Relaxed structures from a DFT study of the reaction Ni(CO)3* → Ni(CO)2* + CO* on Al/Ni-terminated NiAl(110) precovered with 5.3 Al(CH3) per nm²

They can include metastable forms and reference structures, such as a clean host or a free molecule. Learned potentials proposed many of the starting structures, and made any amorphous part.

A slab (Al37C5H15Ni32), relaxed in rev-vdW-DF2 with the first 32 atoms held:
89
Lattice="9.9787 0 0 -3.3262 9.408 0 0 0 25" pbc="T T F"
Ni 0 0 6
Al 2.495 0 6
Ni 4.989 0 6
Al 7.484 0 6
Al -0.832 2.352 6
Ni 1.663 2.352 6
Al 4.158 2.352 6
Ni 6.652 2.352 6
Ni -1.663 4.704 6
Al 0.832 4.704 6
Ni 3.326 4.704 6
Al 5.821 4.704 6
Al -2.495 7.056 6
Ni 0 7.056 6
Al 2.495 7.056 6
Ni 4.989 7.056 6
Al 0.832 1.176 8.037
Ni 3.326 1.176 8.037
Al 5.821 1.176 8.037
Ni 8.316 1.176 8.037
Ni 0 3.528 8.037
Al 2.495 3.528 8.037
Ni 4.989 3.528 8.037
Al 7.484 3.528 8.037
Al -0.832 5.88 8.037
Ni 1.663 5.88 8.037
Al 4.158 5.88 8.037
Ni 6.653 5.88 8.037
Ni -1.663 8.232 8.037
Al 0.832 8.232 8.037
Ni 3.326 8.232 8.037
Al 5.821 8.232 8.037
Al 2.498 -0.001 10.044
Ni 1.653 2.349 10.045
Al 4.153 2.355 10.036
Al 0.841 4.699 10.019
Ni -0.001 7.05 10.048
Ni 5.008 0.004 10.086
Al 7.479 0.011 10.125
Al 9.138 2.316 10.072
Ni 6.651 2.351 10.064
Ni -1.652 4.69 10.063
Ni 3.336 4.719 10.05
Al 5.837 4.728 10.066
Al 7.473 7.024 10.068
Al 2.503 7.085 10.073
Ni 4.985 7.074 10.065
Ni 6.646 9.387 10.067
Ni 3.329 1.207 11.964
Ni 0.076 3.507 11.984
Ni 4.962 3.534 11.998
Ni 1.658 5.849 11.981
Ni -1.658 8.197 12.002
Al 0.895 1.119 12.139
Al 7.492 3.529 12.072
Al -0.765 5.823 12.142
Al 4.157 5.894 12.088
Al 5.8 8.235 12.092
Al 0.749 8.262 12.134
Al 5.785 1.234 12.171
Al 2.517 3.535 12.195
Ni 6.693 5.87 12.248
Ni 8.367 1.224 12.261
Ni 3.209 8.241 12.257
Al -0.713 2.589 13.987
Al 5.714 4.547 13.984
Al 2.347 6.848 13.983
Al -2.405 7.219 13.998
Al 4.202 9.371 14.08
C -0.5 2.987 15.901
C 5.593 4.318 15.935
C 2.012 6.523 15.895
C -2.204 7.413 15.945
H -0.327 4.066 16.037
H 1.328 5.668 16.007
C 4.276 9.353 16.056
H 4.963 3.451 16.186
H -1.743 8.383 16.191
H 0.376 2.456 16.311
H -1.553 6.619 16.346
H 8.596 0.24 16.424
H 6.588 4.163 16.381
H 5.153 5.207 16.414
H 2.935 6.284 16.446
H 1.55 7.4 16.375
H 6.869 0.659 16.468
H 8.601 2.701 16.498
H 6.809 7.349 16.469
H 4.04 8.363 16.47
